Relaxed structures: Pm-3m VRh3(100) on R-3m YOF(0001)

5 cells of VRh3(100) on 6 of YOF(0001), with [010] along [1-210]; the film is strained by +4.4% and +0.4% in the plane and −2.0% along its normal. The learned potential PET-MAD placed the film on the substrate, for up to three pairs of terminations. DFT then relaxed up to 6 Å on each side of the interface, with the rest of the substrate held and the rest of the film rigid, and the same atoms of each slab alone.

The interface (36 F, 36 O, 60 Rh, 20 V and 36 Y atoms), relaxed in r2SCAN+rVV10:
188
Lattice="3.786 0 0 0 19.6728 0 0 0 46.08" pbc="T T F"
F 1.896 1.097 6.867
F 0.003 4.375 6.867
F 1.896 7.654 6.867
F 0.003 10.933 6.867
F 1.896 14.212 6.867
F 0.003 17.491 6.867
Y 0 2.186 7.929
Y 1.893 5.464 7.929
Y 0 8.743 7.929
Y 1.893 12.022 7.929
Y 0 15.301 7.929
Y 1.893 18.579 7.929
O 0.002 0 8.5
O 1.895 3.279 8.5
O 0.002 6.558 8.5
O 1.895 9.836 8.5
O 0.002 13.115 8.5
O 1.895 16.394 8.5
O 0.001 2.186 10.185
O 1.894 5.465 10.185
O 0.001 8.744 10.185
O 1.894 12.023 10.185
O 0.001 15.302 10.185
O 1.894 18.58 10.185
Y 3.785 0.001 10.748
Y 1.892 3.279 10.748
Y 3.785 6.558 10.748
Y 1.892 9.837 10.748
Y 3.785 13.116 10.748
Y 1.892 16.395 10.748
F 1.893 1.093 11.807
F 0 4.372 11.807
F 1.893 7.651 11.807
F 0 10.929 11.807
F 1.893 14.208 11.807
F 0 17.487 11.807
F 0 0 13.164
F 1.893 3.279 13.164
F 0 6.558 13.164
F 1.893 9.836 13.164
F 0 13.115 13.164
F 1.893 16.394 13.164
Y 1.893 1.093 14.21
Y 0 4.372 14.21
Y 1.893 7.651 14.21
Y 0 10.929 14.21
Y 1.893 14.208 14.21
Y 0 17.487 14.21
O 0 2.186 14.765
O 1.893 5.465 14.765
O 0 8.743 14.765
O 1.893 12.022 14.765
O 0 15.301 14.765
O 1.893 18.58 14.765
O 1.893 1.093 16.483
O 0 4.372 16.483
O 1.893 7.651 16.483
O 0 10.929 16.483
O 1.893 14.208 16.483
O 0 17.487 16.483
Y 0 2.186 17.038
Y 1.893 5.465 17.038
Y 0 8.743 17.038
Y 1.893 12.022 17.038
Y 0 15.301 17.038
Y 1.893 18.58 17.038
F 0 0 18.084
F 1.893 3.279 18.084
F 0 6.558 18.084
F 1.893 9.836 18.084
F 0 13.115 18.084
F 1.893 16.394 18.084
F 0.022 8.721 19.423
F 1.885 12.031 19.404
F 3.775 15.353 19.439
F 3.779 2.155 19.465
F 1.881 5.441 19.455
F 1.904 18.594 19.49
Y 1.903 9.836 20.446
Y 3.752 13.11 20.413
Y 0.006 0.018 20.55
Y 1.845 3.281 20.537
Y 0.033 6.526 20.494
Y 1.911 16.411 20.52
O 1.941 7.648 21.025
O 0.007 10.93 20.977
O 1.85 14.228 20.974
O 1.899 1.109 21.138
O 3.728 4.33 21.075
O 0.026 17.493 21.129
O 3.708 13.115 22.617
O 0.105 6.496 22.724
O 1.902 9.88 22.677
O 0.021 0.014 22.829
O 1.791 3.351 22.858
O 1.937 16.321 22.862
Y 1.809 14.113 23.201
Y 1.945 7.718 23.257
Y 3.777 10.921 23.269
Y 1.873 1.097 23.426
Y 3.694 4.393 23.404
Y 0.074 17.516 23.411
F 0.052 8.715 24.133
F 1.809 12.089 24.198
F 2.092 18.554 24.418
F 3.521 2.249 24.481
F 2.306 5.935 24.69
F 3.401 14.451 24.812
Rh 0.919 11.743 26.323
Rh 1.01 8.645 26.428
Rh 0.872 16.512 26.414
Rh 0.999 0.545 26.532
V 2.934 2.422 26.536
Rh 0.935 4.344 26.493
V 2.79 6.295 26.632
V 2.766 18.256 26.563
V 2.98 14.362 26.715
V 2.842 10.283 26.815
Rh 0.992 14.281 28.136
Rh 0.948 6.408 28.171
Rh 2.873 12.357 28.233
Rh 2.85 0.529 28.323
Rh 0.97 2.463 28.312
Rh 2.863 4.426 28.271
Rh 2.835 8.288 28.284
Rh 2.836 16.287 28.253
Rh 0.944 18.25 28.335
Rh 0.961 10.332 28.502
Rh 0.976 12.386 30.149
Rh 0.962 16.24 30.144
Rh 0.955 0.508 30.183
V 2.854 2.468 30.214
Rh 0.969 4.439 30.152
V 2.856 6.385 30.214
Rh 0.949 8.309 30.176
V 2.851 10.318 30.247
V 2.854 14.286 30.219
V 2.852 18.231 30.218
Rh 2.853 0.505 32.001
Rh 0.96 2.473 32.001
Rh 2.853 4.44 32.001
Rh 0.96 6.407 32.001
Rh 2.853 8.374 32.001
Rh 0.96 10.342 32.001
Rh 2.853 12.309 32.001
Rh 0.96 14.276 32.001
Rh 2.853 16.244 32.001
Rh 0.96 18.211 32.001
Rh 0.96 0.505 33.848
V 2.853 2.473 33.848
Rh 0.96 4.44 33.848
V 2.853 6.407 33.848
Rh 0.96 8.374 33.848
V 2.853 10.342 33.848
Rh 0.96 12.309 33.848
V 2.853 14.276 33.848
Rh 0.96 16.244 33.848
V 2.853 18.211 33.848
Rh 2.852 0.505 35.649
Rh 0.957 2.472 35.637
Rh 2.852 4.439 35.649
Rh 0.957 6.407 35.637
Rh 2.852 8.374 35.649
Rh 0.957 10.341 35.637
Rh 2.852 12.309 35.649
Rh 0.957 14.276 35.637
Rh 2.852 16.243 35.649
Rh 0.957 18.21 35.637
Rh 0.957 0.503 37.491
Rh 0.957 4.438 37.491
Rh 0.957 8.372 37.491
Rh 0.957 12.307 37.491
Rh 0.957 16.241 37.491
V 2.86 2.478 37.595
V 2.86 6.413 37.595
V 2.86 10.347 37.595
V 2.86 14.282 37.595
V 2.86 18.217 37.595
Rh 2.854 0.508 39.235
Rh 0.964 2.471 39.2
Rh 2.854 4.442 39.235
Rh 0.964 6.406 39.2
Rh 2.854 8.377 39.235
Rh 0.964 10.34 39.2
Rh 2.854 12.311 39.235
Rh 0.964 14.275 39.2
Rh 2.854 16.246 39.235
Rh 0.964 18.209 39.2

The strained slab of Pm-3m VRh3(100) alone (60 Rh and 20 V atoms), relaxed in r2SCAN+rVV10:
80
Lattice="3.786 0 0 0 19.6728 0 0 0 25.92" pbc="T T F"
Rh 0.887 0.686 6.554
Rh 0.886 4.62 6.555
Rh 0.885 8.553 6.555
Rh 0.886 12.489 6.555
Rh 0.888 16.423 6.555
V 2.785 2.357 6.834
V 2.785 6.292 6.835
V 2.786 10.226 6.835
V 2.784 14.16 6.835
V 2.784 18.094 6.835
Rh 2.782 0.494 8.402
Rh 0.889 2.513 8.428
Rh 2.782 4.428 8.402
Rh 0.889 6.447 8.428
Rh 2.781 8.362 8.402
Rh 0.889 10.382 8.427
Rh 2.782 12.297 8.402
Rh 0.889 14.316 8.428
Rh 2.782 16.232 8.402
Rh 0.889 18.251 8.428
Rh 0.889 0.515 10.294
Rh 0.889 4.45 10.294
Rh 0.889 8.384 10.294
Rh 0.889 12.319 10.294
Rh 0.889 16.253 10.294
V 2.783 2.465 10.361
V 2.783 6.4 10.361
V 2.783 10.334 10.361
V 2.783 14.269 10.361
V 2.783 18.203 10.361
Rh 2.782 0.516 12.13
Rh 0.889 2.484 12.13
Rh 2.782 4.451 12.13
Rh 0.889 6.418 12.13
Rh 2.782 8.386 12.13
Rh 0.889 10.353 12.13
Rh 2.782 12.32 12.13
Rh 0.889 14.288 12.13
Rh 2.782 16.255 12.13
Rh 0.889 18.222 12.13
Rh 0.889 0.516 13.978
V 2.782 2.484 13.978
Rh 0.889 4.451 13.978
V 2.782 6.418 13.978
Rh 0.889 8.386 13.978
V 2.782 10.353 13.978
Rh 0.889 12.32 13.978
V 2.782 14.288 13.978
Rh 0.889 16.255 13.978
V 2.782 18.222 13.978
Rh 2.781 0.516 15.778
Rh 0.886 2.483 15.767
Rh 2.781 4.451 15.778
Rh 0.886 6.418 15.767
Rh 2.781 8.385 15.778
Rh 0.886 10.352 15.767
Rh 2.781 12.32 15.778
Rh 0.886 14.287 15.767
Rh 2.781 16.254 15.778
Rh 0.886 18.222 15.767
Rh 0.886 0.514 17.62
Rh 0.886 4.449 17.62
Rh 0.886 8.383 17.62
Rh 0.886 12.318 17.62
Rh 0.886 16.253 17.62
V 2.788 2.49 17.725
V 2.788 6.424 17.725
V 2.788 10.359 17.725
V 2.788 14.293 17.725
V 2.788 18.228 17.725
Rh 0.892 2.482 19.33
Rh 0.892 6.417 19.33
Rh 0.892 10.351 19.33
Rh 0.892 14.286 19.33
Rh 0.892 18.22 19.33
Rh 2.782 0.519 19.364
Rh 2.782 4.454 19.364
Rh 2.782 8.388 19.364
Rh 2.782 12.323 19.364
Rh 2.782 16.257 19.364

The interface (36 F, 36 O, 60 Rh, 20 V and 36 Y atoms), relaxed in r2SCAN+rVV10:
188
Lattice="3.786 0 0 0 19.6728 0 0 0 46.08" pbc="T T F"
F 1.896 1.097 6.774
F 0.003 4.375 6.774
F 1.896 7.654 6.774
F 0.003 10.933 6.774
F 1.896 14.212 6.774
F 0.003 17.491 6.774
Y 0 2.186 7.837
Y 1.893 5.464 7.837
Y 0 8.743 7.837
Y 1.893 12.022 7.837
Y 0 15.301 7.837
Y 1.893 18.579 7.837
O 0.002 0 8.408
O 1.895 3.279 8.408
O 0.002 6.558 8.408
O 1.895 9.836 8.408
O 0.002 13.115 8.408
O 1.895 16.394 8.408
O 0.001 2.186 10.092
O 1.894 5.465 10.092
O 0.001 8.744 10.092
O 1.894 12.023 10.092
O 0.001 15.302 10.092
O 1.894 18.58 10.092
Y 3.785 0.001 10.655
Y 1.892 3.279 10.655
Y 3.785 6.558 10.655
Y 1.892 9.837 10.655
Y 3.785 13.116 10.655
Y 1.892 16.395 10.655
F 1.893 1.093 11.714
F 0 4.372 11.714
F 1.893 7.651 11.714
F 0 10.929 11.714
F 1.893 14.208 11.714
F 0 17.487 11.714
F 0 0 13.071
F 1.893 3.279 13.071
F 0 6.558 13.071
F 1.893 9.836 13.071
F 0 13.115 13.071
F 1.893 16.394 13.071
Y 1.893 1.093 14.117
Y 0 4.372 14.117
Y 1.893 7.651 14.117
Y 0 10.929 14.117
Y 1.893 14.208 14.117
Y 0 17.487 14.117
O 0 2.186 14.673
O 1.893 5.465 14.673
O 0 8.743 14.673
O 1.893 12.022 14.673
O 0 15.301 14.673
O 1.893 18.58 14.673
O 1.893 1.093 16.39
O 0 4.372 16.39
O 1.893 7.651 16.39
O 0 10.929 16.39
O 1.893 14.208 16.39
O 0 17.487 16.39
Y 0 2.186 16.945
Y 1.893 5.465 16.945
Y 0 8.743 16.945
Y 1.893 12.022 16.945
Y 0 15.301 16.945
Y 1.893 18.58 16.945
F 0 0 17.992
F 1.893 3.279 17.992
F 0 6.558 17.992
F 1.893 9.836 17.992
F 0 13.115 17.992
F 1.893 16.394 17.992
F 0.003 15.299 19.349
F 0 2.183 19.356
F 1.894 5.463 19.353
F 0.001 8.747 19.355
F 1.896 12.019 19.352
F 1.893 18.587 19.356
Y 0 0.005 20.406
Y 1.895 3.282 20.404
Y 0.001 6.555 20.399
Y 1.897 9.836 20.399
Y 0.007 13.117 20.398
Y 1.894 16.389 20.39
O 0 17.485 20.948
O 1.893 1.099 20.975
O 0.002 4.37 20.96
O 1.894 7.649 20.955
O 0.005 10.934 20.963
O 1.9 14.204 20.956
O 0 6.556 22.65
O 1.9 9.832 22.648
O 1.891 16.386 22.634
O 1.896 3.298 22.658
O 0.011 13.127 22.653
O 3.785 19.659 22.659
Y 1.893 1.101 23.232
Y 0.004 4.367 23.224
Y 1.894 7.653 23.207
Y 0.009 10.94 23.211
Y 1.901 14.205 23.222
Y 3.784 17.477 23.19
F 0.006 2.18 24.188
F 0.001 8.737 24.223
F 1.921 12.009 24.217
F 3.782 15.327 24.23
F 1.888 18.538 24.229
F 1.89 5.51 24.258
Rh 1.714 6.226 26.52
Rh 3.6 8.213 26.51
Rh 3.603 16.032 26.518
Rh 1.715 18.038 26.512
Rh 3.607 0.343 26.558
Rh 1.716 2.292 26.602
Rh 3.61 4.25 26.598
Rh 1.709 10.149 26.594
Rh 3.607 12.135 26.572
Rh 1.717 14.106 26.647
V 3.611 6.263 28.132
V 3.613 18.016 28.113
V 3.6 2.262 28.189
V 3.607 10.135 28.183
V 3.603 14.121 28.225
Rh 1.717 0.31 28.325
Rh 1.71 4.278 28.33
Rh 1.726 8.15 28.302
Rh 1.7 12.113 28.318
Rh 1.722 16.132 28.308
Rh 3.609 0.335 30.173
Rh 1.717 2.294 30.166
Rh 3.607 4.259 30.175
Rh 1.713 6.23 30.175
Rh 3.609 8.195 30.169
Rh 1.714 10.157 30.165
Rh 3.605 12.133 30.169
Rh 1.716 14.104 30.158
Rh 3.609 16.064 30.169
Rh 1.713 18.036 30.177
Rh 1.714 0.327 31.965
V 3.607 2.295 31.965
Rh 1.714 4.262 31.965
V 3.607 6.229 31.965
Rh 1.714 8.196 31.965
V 3.607 10.164 31.965
Rh 1.714 12.131 31.965
V 3.607 14.098 31.965
Rh 1.714 16.066 31.965
V 3.607 18.033 31.965
Rh 3.607 0.327 33.813
Rh 1.714 2.295 33.813
Rh 3.607 4.262 33.813
Rh 1.714 6.229 33.813
Rh 3.607 8.196 33.813
Rh 1.714 10.164 33.813
Rh 3.607 12.131 33.813
Rh 1.714 14.098 33.813
Rh 3.607 16.066 33.813
Rh 1.714 18.033 33.813
V 3.607 2.293 35.571
V 3.607 6.228 35.571
V 3.607 10.163 35.571
V 3.607 14.097 35.571
V 3.607 18.032 35.571
Rh 1.714 0.327 35.653
Rh 1.714 4.261 35.653
Rh 1.714 8.196 35.653
Rh 1.714 12.13 35.653
Rh 1.714 16.065 35.653
Rh 3.606 0.324 37.53
Rh 1.712 2.293 37.516
Rh 3.606 4.258 37.53
Rh 1.712 6.227 37.516
Rh 3.606 8.193 37.53
Rh 1.712 10.162 37.516
Rh 3.606 12.127 37.53
Rh 1.712 14.096 37.516
Rh 3.606 16.062 37.53
Rh 1.712 18.031 37.516
V 3.613 2.295 39.131
V 3.613 6.229 39.131
V 3.613 10.164 39.131
V 3.613 14.098 39.131
V 3.613 18.033 39.131
Rh 1.71 0.323 39.368
Rh 1.71 4.257 39.368
Rh 1.71 8.192 39.368
Rh 1.71 12.126 39.368
Rh 1.71 16.061 39.368

The strained slab of Pm-3m VRh3(100) alone (60 Rh and 20 V atoms), relaxed in r2SCAN+rVV10:
80
Lattice="3.786 0 0 0 19.6728 0 0 0 25.92" pbc="T T F"
Rh 3.625 0.332 6.548
Rh 3.625 4.266 6.548
Rh 3.625 8.201 6.548
Rh 3.625 12.135 6.548
Rh 3.625 16.07 6.548
Rh 1.732 2.299 6.567
Rh 1.732 6.233 6.567
Rh 1.732 10.168 6.567
Rh 1.732 14.103 6.567
Rh 1.732 18.037 6.567
V 3.626 2.299 8.157
V 3.626 6.234 8.157
V 3.626 10.168 8.157
V 3.626 14.103 8.157
V 3.626 18.037 8.157
Rh 1.731 0.332 8.301
Rh 1.731 4.266 8.301
Rh 1.731 8.201 8.302
Rh 1.731 12.136 8.301
Rh 1.731 16.07 8.301
Rh 3.624 0.332 10.158
Rh 1.731 2.299 10.152
Rh 3.624 4.266 10.158
Rh 1.731 6.234 10.152
Rh 3.624 8.201 10.158
Rh 1.731 10.168 10.152
Rh 3.624 12.135 10.158
Rh 1.731 14.103 10.152
Rh 3.624 16.07 10.158
Rh 1.731 18.037 10.152
Rh 1.732 0.332 11.951
V 3.624 2.299 11.951
Rh 1.732 4.266 11.951
V 3.624 6.233 11.951
Rh 1.732 8.201 11.951
V 3.624 10.168 11.951
Rh 1.732 12.135 11.951
V 3.624 14.103 11.951
Rh 1.732 16.07 11.951
V 3.624 18.037 11.951
Rh 3.624 0.332 13.799
Rh 1.732 2.299 13.799
Rh 3.624 4.266 13.799
Rh 1.732 6.233 13.799
Rh 3.624 8.201 13.799
Rh 1.732 10.168 13.799
Rh 3.624 12.135 13.799
Rh 1.732 14.103 13.799
Rh 3.624 16.07 13.799
Rh 1.732 18.037 13.799
Rh 1.731 0.331 15.639
V 3.624 2.298 15.557
Rh 1.731 4.266 15.639
V 3.624 6.232 15.557
Rh 1.731 8.2 15.639
V 3.624 10.167 15.557
Rh 1.731 12.135 15.639
V 3.624 14.101 15.557
Rh 1.731 16.069 15.639
V 3.624 18.036 15.557
Rh 3.623 0.328 17.516
Rh 1.73 2.297 17.501
Rh 3.623 4.263 17.516
Rh 1.73 6.231 17.501
Rh 3.623 8.197 17.516
Rh 1.73 10.166 17.501
Rh 3.623 12.132 17.516
Rh 1.73 14.101 17.501
Rh 3.623 16.066 17.516
Rh 1.73 18.035 17.501
V 3.63 2.299 19.117
V 3.63 6.233 19.117
V 3.63 10.168 19.117
V 3.63 14.103 19.117
V 3.63 18.037 19.117
Rh 1.727 0.327 19.354
Rh 1.727 4.262 19.354
Rh 1.727 8.196 19.354
Rh 1.727 12.131 19.354
Rh 1.727 16.065 19.354
